Relaxed crystal structures

V2O5 (P4/nmm), relaxed in r2SCAN:
{"group": "P4/nmm", "origin": 2, "cell": {"a": 6.405, "c": 4.424}, "sites": [["V", "2a", 0.75, 0.25, 0], ["V", "2c", 0.25, 0.25, 0.3175], ["O", "2c", 0.25, 0.25, 0.6751], ["O", "8i", 0.25, 0.5338, 0.2238]]}

V2O5 (C2/c), relaxed in PBE+U:
{"group": "C2/c", "cell": {"a": 11.947, "b": 4.704, "c": 5.437, "beta": 103.41}, "sites": [["V", "8f", 0.1418, 0.2409, 0.2414], ["O", "4e", 0, 0.1189, 0.25], ["O", "8f", 0.1105, 0.4405, 0.9873], ["O", "8f", 0.2962, 0.4347, 0.3673]]}

Cu2V4O11 (C2/m), relaxed in r2SCAN:
{"group": "C2/m", "cell": {"a": 16.209, "b": 3.563, "c": 7.011, "beta": 98.07}, "sites": [["Cu", "4i", 0.1131, 0, 0.4502], ["V", "4i", 0.2652, 0, 0.2096], ["V", "4i", 0.0917, 0, 0.8926], ["O", "2a", 0, 0, 0], ["O", "4i", 0.1617, 0, 0.223], ["O", "4i", 0.3789, 0, 0.0785], ["O", "4i", 0.3147, 0, 0.4309], ["O", "4i", 0.055, 0, 0.6611], ["O", "4i", 0.2163, 0, 0.8665]]}

Cu2V4O11 (P-1), relaxed in r2SCAN:
{"group": "P-1", "cell": {"a": 5.22, "b": 6.177, "c": 6.831, "alpha": 105.5, "beta": 97.71, "gamma": 81.29}, "sites": [["Cu", "2i", 0.2026, 0.8214, 0.5754], ["V", "2i", -0.0819, 0.2802, -0.0159], ["V", "2i", 0.3271, 0.3206, 0.697], ["O", "1a", 0, 0, 0], ["O", "2i", 0.2031, 0.3993, 0.0424], ["O", "2i", 0.4278, 0.2634, 0.469], ["O", "2i", 0.0563, 1.1666, 0.6764], ["O", "2i", 0.21, 0.6217, 0.7591], ["O", "2i", 0.5992, 0.2255, 0.8345]]}

V2O5 (C2/c), relaxed in r2SCAN:
{"group": "C2/c", "cell": {"a": 10.029, "b": 4.833, "c": 6.671, "beta": 109.04}, "sites": [["V", "8f", 0.1682, 0.9801, 0.3906], ["O", "4e", 0, 0.1188, 0.25], ["O", "8f", 0.1253, 0.6814, 0.4631], ["O", "8f", 0.2082, 0.1593, 0.643]]}
